Relaxed structures: In0.3125Ga0.6875As0.4375P0.5625/Al0.625Ga0.375As on GaAs(001)

Each layer is strained to the substrate's lattice, and an alloy is one quasirandom cell.

A superlattice of the two layers (Al17As35Ga22In9P13), relaxed in r2SCAN:
96
Lattice="7.9917 0 0 0 7.9917 0 0 0 34.0673" pbc="T T T"
In 0.008 0.017 0.624
Ga 7.97 3.97 0.627
Ga 3.986 0.007 0.663
Ga 4.017 3.983 0.686
P 1.969 4 1.907
P 6.026 3.916 2.025
P 2.085 7.982 2.023
As 5.914 0.092 2.155
In 1.986 2.033 3.471
Ga 6.009 2.089 3.545
In 1.954 5.955 3.498
In 6.047 5.921 3.582
As 4.063 2.123 4.994
As 7.931 2.004 5.072
As 3.969 5.893 5.083
P 0.035 5.995 5.142
In 3.965 0.034 6.514
Ga 0.042 4.037 6.469
Ga 3.947 3.986 6.523
Ga 0.031 7.953 6.484
P 1.989 3.995 7.846
As 5.994 4.011 7.852
P 1.889 7.989 7.954
As 6.098 7.978 7.973
Ga 1.938 2.036 9.197
Ga 1.986 5.95 9.242
Ga 6.047 2.039 9.275
Ga 5.995 5.952 9.322
As 3.972 2.001 10.592
P 0.019 2.118 10.563
P 0.005 5.872 10.579
P 3.985 5.977 10.615
In 0.026 0.009 11.935
Ga 3.995 4.025 11.995
Ga 7.991 3.984 11.988
Ga 3.96 7.947 11.961
P 5.997 3.926 13.334
P 1.992 4.012 13.275
As 5.902 0.074 13.424
P 2.087 7.969 13.355
In 2.022 2.019 14.806
Ga 5.971 2.07 14.817
In 6.022 5.93 14.884
In 1.977 5.967 14.863
As 7.901 2.01 16.318
As 4.087 2.027 16.366
P 0.008 5.986 16.441
As 3.994 5.977 16.469
Al 7.983 4.015 17.738
Al 7.972 7.975 17.72
Al 4.02 0.026 17.778
Ga 4.008 3.977 17.825
As 1.986 0.021 19.142
As 6.012 0.001 19.186
As 1.976 3.98 19.178
As 6.02 3.998 19.202
Al 1.987 1.993 20.59
Al 6.008 1.997 20.595
Al 1.996 6.002 20.558
Al 6 5.997 20.596
As 0.002 1.993 22.007
As 3.996 1.996 21.984
As 0.011 5.998 21.989
As 3.989 5.996 21.981
Ga 3.996 0 23.401
Ga 0.004 3.999 23.404
Ga 3.993 3.996 23.398
Al 0.007 7.987 23.405
As 1.999 3.995 24.816
As 5.994 3.997 24.81
As 1.998 7.991 24.812
As 5.999 7.99 24.805
Al 1.995 1.994 26.214
Ga 5.996 1.994 26.219
Al 1.995 5.995 26.213
Ga 5.995 5.996 26.217
As 0.005 1.993 27.639
As 3.991 1.983 27.618
As 0.003 5.996 27.635
As 3.992 6.006 27.613
Ga 3.998 3.998 28.993
Al 7.989 3.997 29.04
Al 3.996 7.987 29.045
Al 0.002 7.988 29.056
As 2.023 4.003 30.423
As 5.968 3.996 30.421
As 2.006 7.98 30.476
As 5.987 7.988 30.459
Al 2.03 2.021 31.844
Al 5.961 2.012 31.842
Al 5.969 5.975 31.848
Al 2.026 5.967 31.881
As 7.99 2.093 33.166
As 7.975 5.893 33.21
As 3.997 2.002 33.302
As 4.018 5.985 33.325
